Computed properties of ZnCd2F2Br4 (Pmmm)

ZnCd2F2Br4 was modelled from Cd3F2Br4 (I4/mmm; itself a randomly generated crystal) by replacing 33.3% of the Cd by Zn in an ordered pattern, then rearranging the Zn and Cd atoms into a pattern of space group Pmmm.

VASP relaxed the cell in r2SCAN, with PBE PAW potentials (F, Zn, Br, Cd), a 520 eV cutoff, Gaussian smearing of 0.02 eV. That geometry also served for the hybrid PBE0@PBE (GPAW).

Computing times, on virtual CPUs of a shared Intel Xeon server
Method | k-points | One run
r2SCAN (VASP) | 3×3×3 | not given
r2SCAN (GPAW) | 3×3×3 | 7.9 min on 8 CPUs
PBE0@PBE (GPAW) | 2×2×2 | 5.3 min on 6 CPUs
One run is the wall time to compute the 18-atom cell from scratch, at fixed geometry with those k-points, plus any analysis of its bands, orbitals and charges, which differs between methods.

A machine-learned potential finds that this structure, once disturbed, distorts and gains at least 39 meV per atom. The formation energy's elemental references include the Br2 molecule.

The crystal is orthorhombic (Pmmm). Its primitive cell in POSCAR format:
ZnCd2F2Br4
1.0
0 7.9066 0
7.8603 0 0
0 0 -8.3386
F Br Zn Cd
4 8 2 4
Direct
0 0.5 0.7283
0.5 0 0.2487
0.5 0 0.7513
0 0.5 0.2717
0.2209 0.772 0.5
0.7422 0.2633 0
0.7791 0.228 0.5
0.2578 0.7367 0
0.2209 0.228 0.5
0.7422 0.7367 0
0.2578 0.2633 0
0.7791 0.772 0.5
0 0 0.5
0 0.5 0.5
0.5 0.5 0
0.5 0 0
0 0.5 0
0.5 0 0.5

At 0 K, PBEsol in the program GPAW finds it unstable, with imaginary vibration at the zone centre (down to 150i cm⁻¹). In r2SCAN another ordering, of space group Immm, lies 28 meV/atom lower.

Method | Band gap (eV) | Formation energy (eV/atom) | Volume per atom (Å³) | Harmonic-mean electron mass (m_e)
r2SCAN | 2.36 | −1.430 | 28.79 | 0.295
PBE0@PBE | 3.64 | n/a | n/a | n/a

In r2SCAN the gap is direct in this ordered cell; the valence edge is mainly Br p. SCAN in the program GPAW has no result, as it didn't converge within the allowed steps.